Relaxed point defects in SnCd30S8Se24 (P-43m)

Each is one defect in a periodic cell, named by the atoms that it adds and removes. Nearby atoms may have rearranged, and its site needn't be the most stable one. Unless it was free, the lattice is the bulk crystal's, which may come from another functional.

One interstitial Ag atom (AgCd30S8Se24Sn, net moment 0.8 μB), relaxed in r2SCAN+rVV10 with the lattice free:
64
Lattice="12.0892 0 0 0 12.0892 0 0 0 12.0892" pbc="T T T"
Cd 3.004 3.003 0.019
Cd 9.056 9.055 0.019
S 1.483 1.481 1.478
Se 7.561 1.496 1.493
Se 4.519 4.517 1.533
Se 10.563 4.498 1.493
Se 7.542 7.54 1.533
Se 1.497 7.56 1.493
Se 4.499 10.562 1.493
S 10.578 10.576 1.478
Cd 3.004 0.022 3
Cd 0.023 3.003 3
Cd 12.037 9.055 3
Cd 9.056 12.036 3
Cd 6.124 3.083 3.08
Cd 8.976 5.935 3.08
Cd 3.085 6.123 3.08
Cd 5.937 8.974 3.08
Se 4.519 1.536 4.514
Se 10.563 1.496 4.495
Se 1.538 4.517 4.514
S 7.507 4.553 4.549
S 4.554 7.505 4.549
Se 10.523 7.54 4.514
Se 7.542 10.521 4.514
Se 1.497 10.562 4.495
Cd 8.976 3.083 5.932
Cd 3.085 8.974 5.932
Ag 6.03 6.029 6.026
Cd 12.075 6.029 6.026
Cd 6.03 12.073 6.026
Cd 12.075 12.073 6.026
Cd 3.085 3.083 6.119
Cd 8.976 8.974 6.119
Se 7.542 1.536 7.537
Se 10.523 4.517 7.537
S 4.554 4.553 7.502
Se 1.538 7.54 7.537
S 7.507 7.505 7.502
Se 4.519 10.521 7.537
Se 1.497 1.496 7.556
Se 10.563 10.562 7.556
Cd 5.936 3.083 8.971
Cd 3.085 5.935 8.971
Cd 8.976 6.123 8.971
Cd 6.124 8.974 8.971
Cd 9.056 0.022 9.051
Cd 12.037 3.003 9.051
Cd 0.023 9.055 9.051
Cd 3.004 12.036 9.051
Se 7.542 4.517 10.518
Se 4.519 7.54 10.518
Se 4.499 1.496 10.558
S 10.578 1.481 10.573
Se 1.497 4.498 10.558
Se 10.563 7.56 10.558
S 1.483 10.576 10.573
Se 7.561 10.562 10.558
Cd 9.056 3.003 12.032
Cd 3.004 9.055 12.032
Cd 6.03 6.029 12.07
Cd 12.075 6.029 12.07
Cd 6.03 12.073 12.07
Sn 12.075 12.073 12.07
